Relaxed structures from a DFT study of Al(CH3)2F adsorbed on Mo(110)

They can include metastable forms and reference structures, such as a clean host or a free molecule. Learned potentials proposed many of the starting structures, and made any amorphous part.

A slab (AlC2FH6Mo64), relaxed in rev-vdW-DF2 with the first 32 atoms held:
74
Lattice="10.9074 0 0 -3.6358 10.2836 0 0 0 25" pbc="T T F"
Mo 0 0 6
Mo 2.727 0 6
Mo 5.454 0 6
Mo 8.181 0 6
Mo -0.909 2.571 6
Mo 1.818 2.571 6
Mo 4.545 2.571 6
Mo 7.272 2.571 6
Mo -1.818 5.142 6
Mo 0.909 5.142 6
Mo 3.636 5.142 6
Mo 6.363 5.142 6
Mo -2.727 7.713 6
Mo 0 7.713 6
Mo 2.727 7.713 6
Mo 5.454 7.713 6
Mo 0.909 1.285 8.226
Mo 3.636 1.285 8.226
Mo 6.363 1.285 8.226
Mo 9.089 1.285 8.226
Mo 0 3.856 8.226
Mo 2.727 3.856 8.226
Mo 5.454 3.856 8.226
Mo 8.181 3.856 8.226
Mo -0.909 6.427 8.226
Mo 1.818 6.427 8.226
Mo 4.545 6.427 8.226
Mo 7.272 6.427 8.226
Mo -1.818 8.998 8.226
Mo 0.909 8.998 8.226
Mo 3.636 8.998 8.226
Mo 6.363 8.998 8.226
Mo 7.282 2.582 10.436
Mo -0.005 7.689 10.439
Mo 2.713 0.01 10.454
Mo 5.461 0.003 10.453
Mo 8.194 0.002 10.469
Mo 10.904 0.001 10.468
Mo -0.899 2.564 10.477
Mo 1.833 2.575 10.462
Mo 4.542 2.584 10.455
Mo 0.9 5.134 10.461
Mo 3.626 5.149 10.477
Mo 6.364 5.141 10.455
Mo 9.089 5.137 10.458
Mo 2.73 7.71 10.475
Mo 5.437 7.711 10.472
Mo 8.17 7.71 10.463
Mo 0.906 1.251 12.65
Mo 6.389 1.297 12.585
Mo 9.064 1.294 12.634
Mo 2.73 3.828 12.602
Mo 8.187 3.85 12.587
Mo -0.016 3.885 12.6
Mo 5.429 3.86 12.6
Mo -0.88 6.436 12.606
Mo 4.589 6.402 12.626
Mo 7.276 6.448 12.607
Mo -1.774 8.978 12.596
Mo 0.852 9 12.583
Mo 6.41 9.004 12.634
Mo 3.608 1.277 12.655
Mo 1.828 6.465 12.659
Mo 3.558 9 12.701
C 10.275 0.421 14.356
C 3.4 7.186 14.37
Al 5.286 0.16 14.658
H 6.596 9.647 14.748
H 0.344 0.82 14.758
H 2.427 6.808 14.792
H 3.491 8.226 14.797
H 9.489 0.966 14.934
H 4.193 6.593 14.894
F 1.739 10.258 16.317

A slab (AlC2FH6Mo64), relaxed in rev-vdW-DF2 with the first 32 atoms held:
74
Lattice="10.9074 0 0 -3.6358 10.2836 0 0 0 25" pbc="T T F"
Mo 0 0 6
Mo 2.727 0 6
Mo 5.454 0 6
Mo 8.181 0 6
Mo -0.909 2.571 6
Mo 1.818 2.571 6
Mo 4.545 2.571 6
Mo 7.272 2.571 6
Mo -1.818 5.142 6
Mo 0.909 5.142 6
Mo 3.636 5.142 6
Mo 6.363 5.142 6
Mo -2.727 7.713 6
Mo 0 7.713 6
Mo 2.727 7.713 6
Mo 5.454 7.713 6
Mo 0.909 1.285 8.226
Mo 3.636 1.285 8.226
Mo 6.363 1.285 8.226
Mo 9.089 1.285 8.226
Mo 0 3.856 8.226
Mo 2.727 3.856 8.226
Mo 5.454 3.856 8.226
Mo 8.181 3.856 8.226
Mo -0.909 6.427 8.226
Mo 1.818 6.427 8.226
Mo 4.545 6.427 8.226
Mo 7.272 6.427 8.226
Mo -1.818 8.998 8.226
Mo 0.909 8.998 8.226
Mo 3.636 8.998 8.226
Mo 6.363 8.998 8.226
Mo -2.727 7.713 10.442
Mo 0.011 -0.001 10.467
Mo 2.725 0.017 10.461
Mo 5.465 0 10.452
Mo -0.909 2.571 10.462
Mo 1.808 2.582 10.461
Mo 4.545 2.571 10.47
Mo 7.282 2.559 10.461
Mo 0.899 5.147 10.455
Mo 3.625 5.142 10.452
Mo 6.364 5.125 10.461
Mo 9.079 5.142 10.466
Mo -0.011 7.714 10.477
Mo 2.727 7.713 10.452
Mo 5.465 7.712 10.477
Mo 4.555 10.279 10.455
Mo 3.68 1.291 12.559
Mo 6.388 1.272 12.602
Mo 9.083 1.271 12.6
Mo 0.007 3.871 12.6
Mo 2.701 3.87 12.602
Mo 5.41 3.851 12.558
Mo 1.836 6.427 12.61
Mo 4.496 6.429 12.601
Mo -0.878 6.477 12.612
Mo 6.333 8.949 12.612
Mo 0.957 8.997 12.601
Mo 3.618 8.998 12.61
Mo 0.864 1.302 12.668
Mo 8.226 3.841 12.669
Mo 7.237 6.327 12.675
Mo -1.783 9.099 12.677
C 1.52 0.085 14.633
H 1.391 1.232 14.624
H 7.696 3.913 14.622
C 7.569 5.061 14.634
Al 8.181 7.707 14.638
H 2.493 0.012 15.146
H 6.596 5.133 15.148
H 8.348 5.34 15.365
H -2.895 10.085 15.36
F 8.178 7.713 16.308

A slab (AlC2FH6Mo64), relaxed in rev-vdW-DF2 with the first 32 atoms held:
74
Lattice="10.9074 0 0 -3.6358 10.2836 0 0 0 25" pbc="T T F"
Mo 0 0 6
Mo 2.727 0 6
Mo 5.454 0 6
Mo 8.181 0 6
Mo -0.909 2.571 6
Mo 1.818 2.571 6
Mo 4.545 2.571 6
Mo 7.272 2.571 6
Mo -1.818 5.142 6
Mo 0.909 5.142 6
Mo 3.636 5.142 6
Mo 6.363 5.142 6
Mo -2.727 7.713 6
Mo 0 7.713 6
Mo 2.727 7.713 6
Mo 5.454 7.713 6
Mo 0.909 1.285 8.226
Mo 3.636 1.285 8.226
Mo 6.363 1.285 8.226
Mo 9.089 1.285 8.226
Mo 0 3.856 8.226
Mo 2.727 3.856 8.226
Mo 5.454 3.856 8.226
Mo 8.181 3.856 8.226
Mo -0.909 6.427 8.226
Mo 1.818 6.427 8.226
Mo 4.545 6.427 8.226
Mo 7.272 6.427 8.226
Mo -1.818 8.998 8.226
Mo 0.909 8.998 8.226
Mo 3.636 8.998 8.226
Mo 6.363 8.998 8.226
Mo 0.003 0.002 10.46
Mo 2.729 0.001 10.454
Mo 1.815 2.571 10.47
Mo 4.543 2.571 10.456
Mo 7.272 2.571 10.459
Mo 9.995 2.57 10.464
Mo -1.817 5.141 10.455
Mo 0.911 5.145 10.465
Mo 3.638 5.139 10.461
Mo 6.353 5.149 10.468
Mo 0.001 7.712 10.454
Mo 2.739 7.705 10.474
Mo 5.439 7.722 10.485
Mo 8.174 7.717 10.466
Mo 1.825 10.279 10.457
Mo 4.557 10.276 10.474
Mo 0.914 1.297 12.589
Mo 3.634 1.285 12.596
Mo 6.353 1.319 12.577
Mo 9.094 1.311 12.596
Mo 2.72 3.839 12.596
Mo 5.452 3.833 12.59
Mo -0.012 3.864 12.607
Mo 8.187 3.852 12.605
Mo -0.903 6.417 12.603
Mo 1.802 6.41 12.58
Mo 7.3 6.407 12.563
Mo -1.784 8.999 12.579
Mo 0.878 8.998 12.58
Mo 4.542 6.382 12.675
Mo 3.602 9.024 12.668
Mo 6.399 9.029 12.686
H 2.582 9.573 14.62
H 7.483 9.288 14.687
Al 4.959 8.167 14.834
F 4.744 6.425 14.967
C 6.741 8.839 15.404
C 3.286 9.107 15.369
H 7.291 8.02 15.892
H 2.653 8.395 15.921
H 3.563 9.956 16.014
H 6.56 9.656 16.122

A slab (AlC2FH6Mo64), relaxed in rev-vdW-DF2 with the first 32 atoms held:
74
Lattice="10.9074 0 0 -3.6358 10.2836 0 0 0 25" pbc="T T F"
Mo 0 0 6
Mo 2.727 0 6
Mo 5.454 0 6
Mo 8.181 0 6
Mo -0.909 2.571 6
Mo 1.818 2.571 6
Mo 4.545 2.571 6
Mo 7.272 2.571 6
Mo -1.818 5.142 6
Mo 0.909 5.142 6
Mo 3.636 5.142 6
Mo 6.363 5.142 6
Mo -2.727 7.713 6
Mo 0 7.713 6
Mo 2.727 7.713 6
Mo 5.454 7.713 6
Mo 0.909 1.285 8.226
Mo 3.636 1.285 8.226
Mo 6.363 1.285 8.226
Mo 9.089 1.285 8.226
Mo 0 3.856 8.226
Mo 2.727 3.856 8.226
Mo 5.454 3.856 8.226
Mo 8.181 3.856 8.226
Mo -0.909 6.427 8.226
Mo 1.818 6.427 8.226
Mo 4.545 6.427 8.226
Mo 7.272 6.427 8.226
Mo -1.818 8.998 8.226
Mo 0.909 8.998 8.226
Mo 3.636 8.998 8.226
Mo 6.363 8.998 8.226
Mo 0.904 5.15 10.449
Mo 2.708 7.692 10.427
Mo 10.896 0.004 10.488
Mo -0.903 2.58 10.457
Mo 1.813 2.575 10.475
Mo 4.55 2.566 10.464
Mo 7.271 2.561 10.466
Mo -1.813 5.147 10.462
Mo 3.638 5.141 10.469
Mo 6.361 5.145 10.456
Mo -0.002 7.713 10.456
Mo 5.453 7.713 10.468
Mo 8.169 7.725 10.468
Mo -0.903 10.28 10.454
Mo 1.814 10.282 10.455
Mo 4.552 10.282 10.453
Mo 3.6 8.973 12.546
Mo 0.963 1.272 12.617
Mo 3.653 1.293 12.598
Mo 6.396 1.286 12.643
Mo 9.086 1.365 12.642
Mo -0.037 3.845 12.632
Mo 2.742 3.86 12.593
Mo 5.458 3.859 12.61
Mo 8.11 3.911 12.593
Mo -0.901 6.398 12.603
Mo 1.809 6.433 12.587
Mo 4.546 6.432 12.618
Mo 7.266 6.429 12.6
Mo -1.796 9.006 12.594
Mo 0.908 9.01 12.61
Mo 6.41 8.973 12.709
C -0.25 2.161 14.321
H 9.635 1.8 14.675
H -0.189 3.209 14.737
Al 4.56 9.828 14.834
H 0.473 1.57 14.932
F 6.257 9.252 14.931
C 7.612 0.026 16.642
H 6.643 0.545 16.622
H 8.35 0.681 17.131
H 3.868 9.406 17.263

A slab (AlC2FH6Mo64), relaxed in rev-vdW-DF2 with the first 32 atoms held:
74
Lattice="10.9074 0 0 -3.6358 10.2836 0 0 0 25" pbc="T T F"
Mo 0 0 6
Mo 2.727 0 6
Mo 5.454 0 6
Mo 8.181 0 6
Mo -0.909 2.571 6
Mo 1.818 2.571 6
Mo 4.545 2.571 6
Mo 7.272 2.571 6
Mo -1.818 5.142 6
Mo 0.909 5.142 6
Mo 3.636 5.142 6
Mo 6.363 5.142 6
Mo -2.727 7.713 6
Mo 0 7.713 6
Mo 2.727 7.713 6
Mo 5.454 7.713 6
Mo 0.909 1.285 8.226
Mo 3.636 1.285 8.226
Mo 6.363 1.285 8.226
Mo 9.089 1.285 8.226
Mo 0 3.856 8.226
Mo 2.727 3.856 8.226
Mo 5.454 3.856 8.226
Mo 8.181 3.856 8.226
Mo -0.909 6.427 8.226
Mo 1.818 6.427 8.226
Mo 4.545 6.427 8.226
Mo 7.272 6.427 8.226
Mo -1.818 8.998 8.226
Mo 0.909 8.998 8.226
Mo 3.636 8.998 8.226
Mo 6.363 8.998 8.226
Mo 6.379 5.157 10.428
Mo -0.918 10.265 10.428
Mo 5.461 0.004 10.463
Mo 8.175 0.018 10.464
Mo 10.905 0.003 10.469
Mo 1.814 2.567 10.464
Mo 4.528 2.585 10.46
Mo 7.273 2.567 10.461
Mo 9.996 2.571 10.468
Mo -1.812 5.139 10.457
Mo 0.921 5.122 10.477
Mo 3.631 5.153 10.477
Mo 0.002 7.702 10.461
Mo 2.726 7.715 10.469
Mo 5.445 7.72 10.476
Mo 8.179 7.712 10.454
Mo 3.618 1.247 12.565
Mo 0.889 1.28 12.598
Mo 9.068 1.278 12.605
Mo 8.188 3.847 12.61
Mo -0.02 3.857 12.59
Mo 5.49 3.893 12.554
Mo -0.895 6.441 12.608
Mo 4.583 6.415 12.628
Mo 7.271 6.425 12.589
Mo 1.817 6.489 12.626
Mo -1.815 9.005 12.594
Mo 0.862 9.036 12.604
Mo 3.588 9.003 12.64
Mo 6.386 8.986 12.598
Mo 6.337 1.278 12.659
Mo 2.728 3.829 12.781
C 3.35 7.286 14.342
Al 4.391 2.736 14.723
H 1.815 4.352 14.743
H 2.373 6.894 14.745
H 3.414 8.329 14.763
H 4.141 6.714 14.894
C 2.673 3.815 15.224
H 2.199 3.041 15.847
H 3.149 4.566 15.877
F 4.975 2.333 16.24

A slab (AlC2FH6Mo64), relaxed in rev-vdW-DF2 with the first 32 atoms held:
74
Lattice="10.9074 0 0 -3.6358 10.2836 0 0 0 25" pbc="T T F"
Mo 0 0 6
Mo 2.727 0 6
Mo 5.454 0 6
Mo 8.181 0 6
Mo -0.909 2.571 6
Mo 1.818 2.571 6
Mo 4.545 2.571 6
Mo 7.272 2.571 6
Mo -1.818 5.142 6
Mo 0.909 5.142 6
Mo 3.636 5.142 6
Mo 6.363 5.142 6
Mo -2.727 7.713 6
Mo 0 7.713 6
Mo 2.727 7.713 6
Mo 5.454 7.713 6
Mo 0.909 1.285 8.226
Mo 3.636 1.285 8.226
Mo 6.363 1.285 8.226
Mo 9.089 1.285 8.226
Mo 0 3.856 8.226
Mo 2.727 3.856 8.226
Mo 5.454 3.856 8.226
Mo 8.181 3.856 8.226
Mo -0.909 6.427 8.226
Mo 1.818 6.427 8.226
Mo 4.545 6.427 8.226
Mo 7.272 6.427 8.226
Mo -1.818 8.998 8.226
Mo 0.909 8.998 8.226
Mo 3.636 8.998 8.226
Mo 6.363 8.998 8.226
Mo -0.002 0.004 10.46
Mo 8.195 0 10.458
Mo -0.91 2.576 10.457
Mo 1.817 2.571 10.468
Mo 4.546 2.57 10.466
Mo 7.275 2.571 10.458
Mo -1.819 5.143 10.453
Mo 0.906 5.14 10.459
Mo 3.635 5.141 10.46
Mo 6.351 5.15 10.475
Mo 0.002 7.711 10.454
Mo 2.729 7.699 10.454
Mo 5.444 7.716 10.471
Mo 8.166 7.722 10.479
Mo -0.905 10.283 10.465
Mo 1.819 10.283 10.456
Mo 0.916 1.299 12.587
Mo 3.639 1.283 12.602
Mo 6.361 1.283 12.599
Mo 9.093 1.288 12.602
Mo 2.72 3.839 12.595
Mo 5.45 3.828 12.587
Mo 8.184 3.843 12.602
Mo -0.016 3.866 12.599
Mo -0.894 6.418 12.602
Mo 1.813 6.429 12.585
Mo 7.302 6.404 12.558
Mo -1.777 8.998 12.574
Mo 0.923 9.002 12.602
Mo 3.645 9.006 12.58
Mo 4.526 6.416 12.698
Mo 6.335 9.034 12.754
H 7.636 9.203 14.566
F 4.859 6.43 14.877
Al 4.835 8.23 14.971
C 6.801 8.788 15.193
H 7.231 7.896 15.678
H 6.661 9.585 15.944
H 2.708 8.41 16.412
C 3.736 8.791 16.498
H 3.685 9.887 16.573
H 4.166 8.4 17.436
